Relaxed crystal structures

Cs3Zn2CoF9 (R-3m), relaxed in r2SCAN+U:
{"group": "R-3m", "cell": {"a": 6.179, "c": 22.498}, "sites": [["Cs", "3a", 0, 0, 0], ["Cs", "6c", 0, 0, 0.2132], ["Zn", "6c", 0, 0, 0.3775], ["Co", "3b", 0, 0, 0.5], ["F", "9e", 0.5, 0, 0], ["F", "18h", 0.1437, 0.8563, 0.56]]}

K2AgCoF6 (C2/m), relaxed in r2SCAN+U:
{"group": "C2/m", "cell": {"a": 8.266, "b": 8.669, "c": 5.87, "beta": 134.37}, "sites": [["K", "4g", 0, 0.2506, 0], ["Ag", "2c", 0, 0, 0.5], ["Co", "2d", 0, 0.5, 0.5], ["F", "4h", 0, 0.2739, 0.5], ["F", "4i", 0.2194, 0, 0.384], ["F", "4i", 0.3308, 0, 0.054]]}

Rb2HgCoF6 (Fm-3m), relaxed in r2SCAN+U:
{"group": "Fm-3m", "cell": {"a": 8.644}, "sites": [["Rb", "8c", 0.25, 0.25, 0.25], ["Hg", "4b", 0.5, 0.5, 0.5], ["Co", "4a", 0, 0, 0], ["F", "24e", 0.2353, 0, 0]]}
